Relaxed structures from a DFT study of these cases:
- interstitial Cl in PtAl2 (Fm-3m)
- Cl on Al's site in PtAl2 (Fm-3m)
- Cl on Pt's site in PtAl2 (Fm-3m)

They can include metastable forms and reference structures, such as a clean host or a free molecule. Learned potentials proposed many of the starting structures, and made any amorphous part.

A periodic cell (Al128ClPt64), relaxed in r2SCAN:
193
Lattice="0 11.8118 11.8118 11.8118 0 11.8118 11.8118 11.8118 0" pbc="T T T"
Pt 5.928 5.931 0.018
Pt 8.852 8.849 0.001
Pt 2.953 3.291 0.366
Al 7.399 7.387 1.495
Al 10.32 10.316 1.498
Al 1.384 1.472 1.561
Al 4.521 4.595 1.632
Pt 2.953 0.025 2.928
Pt 5.933 2.98 2.986
Pt 5.93 8.874 2.951
Pt 2.953 6.003 3.052
Al 7.407 4.449 4.44
Al 7.406 7.388 4.432
Al 10.361 7.38 4.423
Al 7.417 10.317 4.426
Al 10.354 10.344 4.424
Al 13.303 10.351 4.42
Al 10.335 13.279 4.435
Al 4.429 1.481 4.45
Al 1.475 4.445 4.472
Al 4.431 4.445 4.472
Al 4.5 7.408 4.458
Al 13.289 13.293 4.45
Pt 5.936 5.902 5.922
Pt 2.953 8.831 5.882
Pt 8.9 8.85 5.897
Pt 14.765 8.86 5.912
Pt 5.939 11.797 5.862
Pt 11.819 11.81 5.914
Pt 17.711 11.81 5.914
Pt 14.765 14.765 5.909
Al 4.52 10.246 7.297
Al 7.374 1.479 7.379
Al 4.436 4.423 7.383
Al 7.392 4.413 7.395
Al 10.34 4.434 7.376
Al 1.478 7.354 7.381
Al 4.428 7.354 7.381
Al 7.431 7.368 7.357
Al 10.357 7.373 7.389
Al 13.305 7.367 7.397
Al 7.413 10.319 7.365
Al 10.351 10.328 7.384
Al 13.297 10.337 7.386
Al 16.232 10.337 7.386
Al 7.392 13.273 7.368
Al 10.343 13.291 7.379
Al 13.293 13.287 7.387
Al 16.237 13.287 7.387
Al 10.326 16.225 7.395
Al 13.281 16.235 7.383
Pt 5.952 8.793 8.832
Pt 8.878 11.805 8.847
Pt 20.652 11.805 8.847
Pt 8.865 5.898 8.86
Pt 11.827 8.855 8.859
Pt 17.703 8.855 8.859
Pt 14.765 11.815 8.866
Pt 11.817 14.763 8.861
Pt 17.712 14.763 8.861
Pt 8.853 17.71 8.86
Pt 14.765 17.702 8.852
Al 4.93 12.791 9.828
Al 7.379 4.428 10.334
Al 10.346 4.424 10.336
Al 4.433 7.348 10.328
Al 7.396 7.358 10.349
Al 10.339 7.383 10.324
Al 13.291 7.38 10.344
Al 16.238 7.38 10.344
Al 1.45 10.176 10.316
Al 4.456 10.176 10.316
Al 7.412 10.303 10.301
Al 10.348 10.329 10.332
Al 13.292 10.334 10.335
Al 16.237 10.334 10.335
Al 19.181 10.329 10.332
Al 10.354 13.289 10.334
Al 13.292 13.287 10.336
Al 16.237 13.287 10.336
Al 19.175 13.289 10.334
Al 7.371 16.236 10.336
Al 10.339 16.239 10.334
Al 13.291 16.233 10.338
Al 16.238 16.233 10.338
Al 10.322 19.17 10.349
Al 13.285 19.16 10.328
Al 10.219 1.506 10.358
Al 13.255 4.438 10.371
Al 7.499 13.318 10.358
Cl 2.953 13.135 10.881
Pt 11.79 5.931 11.829
Pt 8.866 8.849 11.812
Pt 14.765 8.861 11.81
Pt 5.98 11.77 11.802
Pt 11.812 11.812 11.808
Pt 17.717 11.812 11.808
Pt 23.549 11.77 11.802
Pt 8.882 14.783 11.827
Pt 14.765 14.76 11.812
Pt 20.648 14.783 11.827
Pt 11.815 17.711 11.814
Pt 17.715 17.711 11.814
Pt 14.765 20.653 11.818
Al 10.303 4.436 13.293
Al 7.368 7.385 13.289
Al 10.319 7.387 13.307
Al 13.286 7.424 13.303
Al 16.243 7.424 13.303
Al 7.397 10.316 13.31
Al 10.333 10.345 13.277
Al 13.283 10.336 13.282
Al 16.247 10.336 13.282
Al 19.197 10.345 13.277
Al 4.432 10.356 13.263
Al 7.39 13.292 13.287
Al 10.341 13.289 13.287
Al 13.29 13.287 13.28
Al 16.24 13.287 13.28
Al 19.188 13.289 13.287
Al 22.139 13.292 13.287
Al 7.415 16.248 13.293
Al 13.296 16.24 13.282
Al 16.233 16.24 13.282
Al 10.348 16.251 13.298
Al 19.181 16.251 13.298
Al 10.349 19.197 13.289
Al 13.287 19.193 13.286
Al 16.243 19.193 13.286
Al 13.286 22.168 13.263
Al 13.197 4.595 13.444
Al 4.522 13.284 13.373
Pt 11.788 8.874 14.763
Pt 8.862 11.813 14.766
Pt 14.765 11.804 14.753
Pt 20.668 11.813 14.766
Pt 11.817 14.768 14.755
Pt 17.713 14.768 14.755
Pt 23.597 14.791 14.798
Pt 8.879 17.725 14.772
Pt 14.765 17.722 14.756
Pt 20.65 17.725 14.772
Pt 11.829 20.675 14.766
Pt 17.7 20.675 14.766
Al 10.312 7.388 16.243
Al 7.363 10.344 16.236
Al 10.301 10.317 16.238
Al 13.289 10.335 16.219
Al 16.24 10.335 16.219
Al 7.383 13.279 16.246
Al 10.331 13.303 16.225
Al 13.283 13.282 16.21
Al 16.246 13.282 16.21
Al 19.198 13.303 16.225
Al 10.35 16.241 16.245
Al 19.18 16.241 16.245
Al 13.284 16.253 16.224
Al 16.245 16.253 16.224
Al 13.301 19.198 16.242
Al 16.229 19.198 16.242
Al 19.168 19.191 16.234
Al 16.226 22.162 16.232
Al 13.218 7.408 16.27
Al 22.122 16.261 16.252
Pt 11.779 11.797 17.674
Pt 8.859 14.764 17.713
Pt 14.765 14.787 17.669
Pt 20.67 14.764 17.713
Pt 11.828 17.72 17.717
Pt 17.701 17.72 17.717
Pt 23.593 17.714 17.733
Pt 20.629 20.662 17.708
Al 13.198 10.246 19.109
Al 13.296 13.292 19.056
Al 16.234 13.292 19.056
Al 10.305 10.319 19.176
Al 10.326 13.273 19.18
Al 13.294 16.225 19.2
Al 16.236 16.225 19.2
Al 19.19 16.246 19.188
Al 16.225 19.179 19.209
Al 19.173 19.184 19.2
Al 22.098 19.179 19.169
Al 19.178 22.14 19.195
Pt 14.765 11.607 20.454
Pt 11.802 14.765 20.649
Pt 17.728 14.765 20.649
Pt 23.577 20.605 20.644
Pt 14.765 17.68 20.698
Al 12.788 12.791 21.64
Al 19.191 19.195 22.136
Al 22.118 22.115 22.113
Al 16.274 16.25 22.183

A periodic cell (Al128ClPt64), relaxed in r2SCAN:
193
Lattice="0 11.8118 11.8118 11.8118 0 11.8118 11.8118 11.8118 0" pbc="T T T"
Pt 2.953 2.978 0.025
Al 4.522 4.425 1.392
Al 1.474 1.497 1.502
Al 7.415 7.389 1.472
Al 10.349 10.338 1.476
Pt 8.852 11.802 2.952
Cl 2.953 4.276 3.883
Al 4.456 1.317 4.449
Al 7.498 4.459 4.407
Al 4.462 7.391 4.394
Al 7.371 7.377 4.429
Al 10.338 7.381 4.43
Al 7.379 10.336 4.44
Al 10.322 10.311 4.416
Al 13.285 10.301 4.437
Al 13.262 13.129 4.449
Al 10.306 13.256 4.464
Al 4.929 3.933 4.937
Al 12.788 15.745 4.937
Pt 5.916 5.906 5.928
Pt 2.953 8.821 5.879
Pt 8.853 8.851 5.905
Pt 11.765 11.746 5.933
Pt 8.84 14.758 5.917
Pt 11.802 17.718 5.928
Pt 14.765 14.56 6.122
Al 7.413 1.46 7.4
Al 7.392 4.414 7.397
Al 10.343 4.432 7.385
Al 1.482 7.366 7.376
Al 4.424 7.366 7.376
Al 7.378 7.387 7.389
Al 10.326 7.366 7.37
Al 13.281 7.376 7.381
Al 4.413 10.32 7.367
Al 7.361 10.326 7.376
Al 10.287 10.321 7.408
Al 13.29 10.307 7.384
Al 16.239 10.307 7.384
Al 7.366 13.281 7.381
Al 10.305 13.271 7.4
Al 10.326 16.226 7.397
Al 4.422 4.433 7.52
Al 13.198 13.199 7.468
Al 16.332 13.199 7.468
Al 13.296 16.244 7.52
Pt 11.782 8.855 8.843
Pt 8.859 5.905 8.864
Pt 0.016 8.861 8.859
Pt 5.889 8.861 8.859
Pt 8.817 11.803 8.868
Pt 14.765 11.784 8.883
Pt 11.779 14.75 8.903
Pt 17.751 14.75 8.903
Pt 8.859 17.717 8.864
Pt 14.765 17.74 8.908
Al 10.354 1.485 10.34
Al 10.335 4.42 10.33
Al 13.289 4.434 10.315
Al 7.368 7.382 10.331
Al 10.31 7.402 10.324
Al 13.287 7.398 10.293
Al 16.243 7.398 10.293
Al 1.489 10.34 10.335
Al 4.417 10.34 10.335
Al 7.357 10.333 10.342
Al 10.312 10.341 10.333
Al 19.218 10.341 10.333
Al 13.218 10.361 10.307
Al 16.312 10.361 10.307
Al 4.415 13.304 10.345
Al 7.363 13.297 10.34
Al 10.301 13.27 10.338
Al 19.229 13.27 10.338
Al 7.383 16.232 10.33
Al 10.35 19.194 10.331
Al 7.387 4.444 10.352
Al 4.434 7.394 10.353
Al 13.289 13.288 10.357
Al 16.24 13.288 10.357
Al 13.283 16.235 10.366
Al 16.246 16.235 10.366
Al 10.331 16.256 10.352
Al 13.284 19.206 10.353
Pt 14.765 8.956 11.713
Pt 8.856 2.955 11.811
Pt 11.785 5.933 11.779
Pt 8.838 8.866 11.805
Pt 0.017 11.816 11.81
Pt 5.889 11.816 11.81
Pt 11.788 11.827 11.813
Pt 17.742 11.827 11.813
Pt 8.862 14.766 11.811
Pt 14.765 14.757 11.824
Pt 11.817 17.721 11.821
Pt 17.713 17.721 11.821
Pt 8.879 20.678 11.805
Pt 14.765 20.675 11.82
Al 13.197 7.548 13.132
Al 16.332 7.548 13.132
Al 13.196 4.425 13.203
Al 10.328 4.433 13.29
Al 7.37 7.392 13.279
Al 10.303 7.389 13.284
Al 4.431 10.334 13.29
Al 7.368 10.338 13.287
Al 10.319 10.34 13.269
Al 19.211 10.34 13.269
Al 13.286 10.377 13.274
Al 16.243 10.377 13.274
Al 4.432 13.309 13.314
Al 7.397 13.269 13.267
Al 10.333 13.298 13.299
Al 13.283 13.289 13.294
Al 16.247 13.289 13.294
Al 19.197 13.298 13.299
Al 22.132 13.269 13.267
Al 7.39 16.245 13.29
Al 10.341 16.242 13.29
Al 13.29 16.24 13.296
Al 16.24 16.24 13.296
Al 19.188 16.242 13.29
Al 10.348 19.204 13.279
Al 13.296 19.193 13.294
Al 16.233 19.193 13.294
Al 13.287 22.146 13.29
Pt 14.765 6.244 14.399
Pt 8.836 5.925 14.75
Pt 11.79 8.884 14.747
Pt 17.74 8.884 14.747
Pt 8.882 17.736 14.75
Pt 8.866 11.802 14.764
Pt 14.765 11.814 14.766
Pt 5.98 14.723 14.774
Pt 23.549 14.723 14.774
Pt 11.812 14.764 14.769
Pt 17.717 14.764 14.769
Pt 14.765 17.713 14.764
Pt 11.815 20.664 14.762
Pt 17.715 20.664 14.762
Pt 14.765 23.605 14.758
Al 10.346 7.377 16.241
Al 13.255 7.391 16.206
Al 7.396 10.311 16.227
Al 13.291 10.333 16.233
Al 16.238 10.333 16.233
Al 10.348 13.282 16.244
Al 13.292 13.287 16.241
Al 16.237 13.287 16.241
Al 19.181 13.282 16.244
Al 10.354 16.242 16.242
Al 13.292 16.24 16.24
Al 16.237 16.24 16.24
Al 19.175 16.242 16.242
Al 22.031 16.271 16.218
Al 13.291 19.186 16.239
Al 16.238 19.186 16.239
Al 19.191 19.192 16.242
Al 16.245 22.112 16.248
Al 10.339 10.336 16.252
Al 7.412 13.256 16.275
Pt 8.865 8.851 17.717
Pt 11.827 11.808 17.718
Pt 17.703 11.808 17.718
Pt 8.878 14.758 17.729
Pt 14.765 14.768 17.71
Pt 11.817 17.716 17.716
Pt 17.712 17.716 17.716
Pt 14.765 20.655 17.724
Pt 17.764 23.558 17.745
Al 10.357 10.326 19.188
Al 13.305 10.32 19.179
Al 10.351 13.281 19.193
Al 13.297 13.29 19.19
Al 16.232 13.29 19.19
Al 13.293 16.24 19.19
Al 16.237 16.24 19.19
Al 19.186 16.244 19.197
Al 16.248 19.188 19.193
Al 19.203 19.178 19.181
Al 22.152 19.199 19.201
Al 19.243 22.132 19.219
Pt 8.9 11.803 20.68
Pt 14.765 11.813 20.664
Pt 11.819 14.763 20.663
Pt 17.711 14.763 20.663
Pt 14.765 17.718 20.667
Pt 17.748 20.667 20.655
Al 16.241 16.246 22.126
Al 19.219 19.214 22.136
Al 13.303 13.304 22.157
Al 22.173 22.144 22.154
Pt 17.745 17.744 23.591

A periodic cell (Al127ClPt64), relaxed in r2SCAN:
192
Lattice="0 11.8118 11.8118 11.8118 0 11.8118 11.8118 11.8118 0" pbc="T T T"
Pt 5.906 5.906 0.004
Pt 8.858 8.858 0.004
Cl 1.476 1.476 1.476
Al 4.437 4.437 1.496
Al 7.382 7.382 1.481
Al 10.328 10.328 1.496
Pt 5.917 2.96 2.96
Pt 2.96 5.917 2.96
Pt 11.804 8.848 2.96
Pt 8.848 11.804 2.96
Al 4.437 1.496 4.437
Al 1.496 4.437 4.437
Al 4.435 4.435 4.435
Al 7.387 4.434 4.434
Al 4.434 7.387 4.434
Al 7.382 7.382 4.427
Al 10.331 7.377 4.434
Al 7.377 10.331 4.434
Al 10.329 10.329 4.435
Al 13.268 10.328 4.437
Al 10.328 13.268 4.437
Al 13.288 13.288 4.517
Pt 5.906 0.004 5.906
Pt 2.96 2.96 5.917
Pt 0.004 5.906 5.906
Pt 5.909 5.909 5.909
Pt 8.855 8.855 5.909
Pt 14.761 8.858 5.906
Pt 11.804 11.804 5.917
Pt 8.858 14.761 5.906
Al 7.382 1.481 7.382
Al 4.434 4.434 7.387
Al 7.382 4.427 7.382
Al 10.331 4.434 7.377
Al 1.481 7.382 7.382
Al 4.427 7.382 7.382
Al 7.382 7.382 7.382
Al 10.337 7.382 7.382
Al 13.283 7.382 7.382
Al 4.434 10.331 7.377
Al 7.382 10.337 7.382
Al 10.331 10.331 7.387
Al 13.291 10.335 7.387
Al 16.242 10.334 7.383
Al 7.382 13.283 7.382
Al 10.335 13.291 7.387
Al 13.288 13.288 7.41
Al 16.241 13.286 7.387
Al 10.334 16.242 7.383
Al 13.286 16.241 7.387
Pt 11.804 2.96 8.848
Pt 2.96 11.804 8.848
Pt 8.858 0.004 8.858
Pt 8.855 5.909 8.855
Pt 14.761 5.906 8.858
Pt 0.004 8.858 8.858
Pt 5.909 8.855 8.855
Pt 11.812 8.861 8.861
Pt 8.861 11.812 8.861
Pt 14.768 11.808 8.863
Pt 5.906 14.761 8.858
Pt 11.808 14.768 8.863
Pt 17.716 14.765 8.861
Pt 14.765 17.716 8.861
Al 10.328 1.496 10.328
Al 7.377 4.434 10.331
Al 10.329 4.435 10.329
Al 13.268 4.437 10.328
Al 4.434 7.377 10.331
Al 7.382 7.382 10.337
Al 10.331 7.387 10.331
Al 13.291 7.387 10.335
Al 16.242 7.383 10.334
Al 1.496 10.328 10.328
Al 4.435 10.329 10.329
Al 7.387 10.331 10.331
Al 10.339 10.339 10.339
Al 13.288 10.337 10.337
Al 16.245 10.331 10.331
Al 19.193 10.334 10.334
Al 4.437 13.268 10.328
Al 7.387 13.291 10.335
Al 10.337 13.288 10.337
Al 13.288 13.288 10.335
Al 16.24 13.289 10.337
Al 19.19 13.286 10.335
Al 7.383 16.242 10.334
Al 10.331 16.245 10.331
Al 13.289 16.24 10.337
Al 16.237 16.237 10.339
Al 10.334 19.193 10.334
Al 13.286 19.19 10.335
Pt 8.848 2.96 11.804
Pt 11.804 5.917 11.804
Pt 2.96 8.848 11.804
Pt 8.861 8.861 11.812
Pt 14.768 8.863 11.808
Pt 5.917 11.804 11.804
Pt 11.814 11.814 11.814
Pt 17.713 11.808 11.808
Pt 8.863 14.768 11.808
Pt 14.762 14.762 11.814
Pt 11.808 17.713 11.808
Pt 17.716 17.716 11.812
Al 10.328 4.437 13.268
Al 13.288 4.517 13.288
Al 7.382 7.382 13.283
Al 10.335 7.387 13.291
Al 13.288 7.41 13.288
Al 16.241 7.387 13.286
Al 4.437 10.328 13.268
Al 7.387 10.335 13.291
Al 10.337 10.337 13.288
Al 13.288 10.335 13.288
Al 16.24 10.337 13.289
Al 19.19 10.335 13.286
Al 4.517 13.288 13.288
Al 7.41 13.288 13.288
Al 10.335 13.288 13.288
Al 13.288 13.288 13.288
Al 16.241 13.288 13.288
Al 19.167 13.288 13.288
Al 22.06 13.288 13.288
Al 7.387 16.241 13.286
Al 10.337 16.24 13.289
Al 13.288 16.241 13.288
Al 16.24 16.24 13.288
Al 19.19 16.241 13.291
Al 10.335 19.19 13.286
Al 13.288 19.166 13.288
Al 16.241 19.19 13.291
Al 13.288 22.06 13.288
Pt 8.858 5.906 14.761
Pt 5.906 8.858 14.761
Pt 11.808 8.863 14.768
Pt 17.716 8.861 14.765
Pt 8.863 11.808 14.768
Pt 14.762 11.814 14.762
Pt 11.814 14.762 14.762
Pt 17.713 14.768 14.768
Pt 23.554 14.835 14.835
Pt 8.861 17.716 14.765
Pt 14.768 17.713 14.768
Pt 14.835 23.554 14.835
Al 10.334 7.383 16.242
Al 13.286 7.387 16.241
Al 7.383 10.334 16.242
Al 10.331 10.331 16.245
Al 13.289 10.337 16.24
Al 16.237 10.339 16.237
Al 7.387 13.286 16.241
Al 10.337 13.289 16.24
Al 13.288 13.288 16.241
Al 16.24 13.288 16.24
Al 19.19 13.291 16.241
Al 10.339 16.237 16.237
Al 13.288 16.24 16.24
Al 16.245 16.245 16.245
Al 19.193 16.242 16.242
Al 22.141 16.247 16.247
Al 13.291 19.19 16.241
Al 16.242 19.193 16.242
Al 19.194 19.194 16.241
Al 16.247 22.141 16.247
Pt 14.765 8.861 17.716
Pt 11.808 11.808 17.713
Pt 17.716 11.812 17.716
Pt 8.861 14.765 17.716
Pt 14.768 14.768 17.713
Pt 11.812 17.716 17.716
Pt 17.72 17.72 17.72
Pt 20.668 20.668 17.72
Al 10.334 10.334 19.193
Al 13.286 10.335 19.19
Al 10.335 13.286 19.19
Al 13.288 13.288 19.166
Al 16.241 13.291 19.19
Al 13.291 16.241 19.19
Al 16.242 16.242 19.193
Al 19.194 16.241 19.194
Al 16.241 19.194 19.194
Al 19.194 19.194 19.194
Al 22.148 19.194 19.194
Al 19.194 22.148 19.194
Pt 20.668 17.72 20.668
Pt 17.72 20.668 20.668
Al 13.288 13.288 22.06
Al 16.247 16.247 22.141
Al 19.194 19.194 22.148
Al 22.141 22.141 22.141
Pt 14.835 14.835 23.554
Pt 23.554 23.554 23.554

A periodic cell (Al128ClPt63), relaxed in r2SCAN:
192
Lattice="0 11.8118 11.8118 11.8118 0 11.8118 11.8118 11.8118 0" pbc="T T T"
Cl 0 0 0
Pt 2.95 2.95 0
Pt 5.906 5.906 0
Pt 8.862 8.862 0
Al 4.428 4.428 1.478
Al 7.384 7.384 1.478
Al 1.66 1.66 1.66
Al 10.152 10.152 1.66
Pt 2.95 0 2.95
Pt 0 2.95 2.95
Pt 11.812 8.862 2.95
Pt 8.862 11.812 2.95
Pt 5.914 2.957 2.957
Pt 2.957 5.914 2.957
Pt 8.855 5.897 2.957
Pt 5.897 8.855 2.957
Al 4.428 1.478 4.428
Al 1.478 4.428 4.428
Al 4.428 4.428 4.428
Al 7.377 4.435 4.435
Al 4.435 7.377 4.435
Al 7.384 7.384 4.428
Al 10.334 7.384 4.428
Al 7.384 10.334 4.428
Al 10.342 10.342 4.47
Al 13.281 10.342 4.47
Al 10.342 13.281 4.47
Al 13.281 13.281 4.47
Pt 5.906 0 5.906
Pt 2.957 2.957 5.914
Pt 8.855 2.957 5.897
Pt 0 5.906 5.906
Pt 5.906 5.906 5.906
Pt 11.812 5.906 5.906
Pt 2.957 8.855 5.897
Pt 8.855 8.855 5.914
Pt 14.769 8.855 5.914
Pt 5.906 11.812 5.906
Pt 11.812 11.812 5.936
Pt 8.855 14.769 5.914
Al 7.384 1.478 7.384
Al 4.435 4.435 7.377
Al 7.384 4.428 7.384
Al 10.334 4.428 7.384
Al 1.478 7.384 7.384
Al 4.428 7.384 7.384
Al 7.377 7.377 7.377
Al 10.34 7.381 7.381
Al 13.284 7.381 7.381
Al 4.428 10.334 7.384
Al 7.381 10.34 7.381
Al 10.331 10.331 7.393
Al 13.292 10.331 7.393
Al 16.242 10.34 7.381
Al 7.381 13.284 7.381
Al 10.331 13.292 7.393
Al 13.292 13.292 7.393
Al 16.242 13.284 7.381
Al 10.34 16.242 7.381
Al 13.284 16.242 7.381
Pt 8.862 0 8.862
Pt 11.812 2.95 8.862
Pt 5.897 2.957 8.855
Pt 2.957 5.897 8.855
Pt 8.855 5.914 8.855
Pt 14.769 5.914 8.855
Pt 0 8.862 8.862
Pt 5.914 8.855 8.855
Pt 11.812 8.86 8.86
Pt 17.709 8.855 8.855
Pt 2.95 11.812 8.862
Pt 8.86 11.812 8.86
Pt 14.763 11.812 8.86
Pt 5.914 14.769 8.855
Pt 11.812 14.763 8.86
Pt 8.855 17.709 8.855
Al 10.152 1.66 10.152
Al 1.66 10.152 10.152
Al 7.384 4.428 10.334
Al 10.342 4.47 10.342
Al 13.281 4.47 10.342
Al 4.428 7.384 10.334
Al 7.381 7.381 10.34
Al 10.331 7.393 10.331
Al 13.292 7.393 10.331
Al 16.242 7.381 10.34
Al 4.47 10.342 10.342
Al 7.393 10.331 10.331
Al 10.338 10.338 10.338
Al 13.286 10.338 10.338
Al 16.23 10.331 10.331
Al 19.153 10.342 10.342
Al 4.47 13.281 10.342
Al 7.393 13.292 10.331
Al 10.338 13.286 10.338
Al 13.286 13.286 10.338
Al 16.23 13.292 10.331
Al 19.153 13.281 10.342
Al 7.381 16.242 10.34
Al 10.331 16.23 10.331
Al 13.292 16.23 10.331
Al 16.242 16.242 10.34
Al 10.342 19.153 10.342
Al 13.281 19.153 10.342
Pt 8.862 2.95 11.812
Pt 5.906 5.906 11.812
Pt 11.812 5.936 11.812
Pt 2.95 8.862 11.812
Pt 8.86 8.86 11.812
Pt 14.763 8.86 11.812
Pt 5.936 11.812 11.812
Pt 11.812 11.812 11.812
Pt 17.688 11.812 11.812
Pt 8.86 14.763 11.812
Pt 14.763 14.763 11.812
Pt 11.812 17.688 11.812
Al 10.342 4.47 13.281
Al 13.281 4.47 13.281
Al 7.381 7.381 13.284
Al 10.331 7.393 13.292
Al 13.292 7.393 13.292
Al 16.242 7.381 13.284
Al 4.47 10.342 13.281
Al 7.393 10.331 13.292
Al 10.338 10.338 13.286
Al 13.286 10.338 13.286
Al 16.23 10.331 13.292
Al 19.153 10.342 13.281
Al 4.47 13.281 13.281
Al 7.393 13.292 13.292
Al 10.338 13.286 13.286
Al 13.286 13.286 13.286
Al 16.23 13.292 13.292
Al 19.153 13.281 13.281
Al 7.381 16.242 13.284
Al 10.331 16.23 13.292
Al 13.292 16.23 13.292
Al 16.242 16.242 13.284
Al 19.195 16.24 13.29
Al 10.342 19.153 13.281
Al 13.281 19.153 13.281
Al 16.24 19.195 13.29
Al 21.964 13.472 13.472
Al 13.472 21.964 13.472
Pt 8.855 5.914 14.769
Pt 5.914 8.855 14.769
Pt 11.812 8.86 14.763
Pt 8.86 11.812 14.763
Pt 14.763 11.812 14.763
Pt 11.812 14.763 14.763
Pt 17.709 14.769 14.769
Pt 14.769 17.709 14.769
Al 10.34 7.381 16.242
Al 13.284 7.381 16.242
Al 7.381 10.34 16.242
Al 10.331 10.331 16.23
Al 13.292 10.331 16.23
Al 16.242 10.34 16.242
Al 7.381 13.284 16.242
Al 10.331 13.292 16.23
Al 13.292 13.292 16.23
Al 16.242 13.284 16.242
Al 19.195 13.29 16.24
Al 10.34 16.242 16.242
Al 13.284 16.242 16.242
Al 16.247 16.247 16.247
Al 19.195 16.24 16.24
Al 22.145 16.24 16.24
Al 13.29 19.195 16.24
Al 16.24 19.195 16.24
Al 19.189 19.189 16.247
Al 16.24 22.145 16.24
Pt 8.855 8.855 17.709
Pt 11.812 11.812 17.688
Pt 14.769 14.769 17.709
Pt 17.718 17.718 17.718
Al 10.342 10.342 19.153
Al 13.281 10.342 19.153
Al 10.342 13.281 19.153
Al 13.281 13.281 19.153
Al 16.24 13.29 19.195
Al 13.29 16.24 19.195
Al 16.24 16.24 19.195
Al 19.189 16.247 19.189
Al 16.247 19.189 19.189
Al 19.195 19.195 19.195
Al 22.145 19.195 19.195
Al 19.195 22.145 19.195
Al 13.472 13.472 21.964
Al 21.964 21.964 21.964
Al 16.24 16.24 22.145
Al 19.195 19.195 22.145
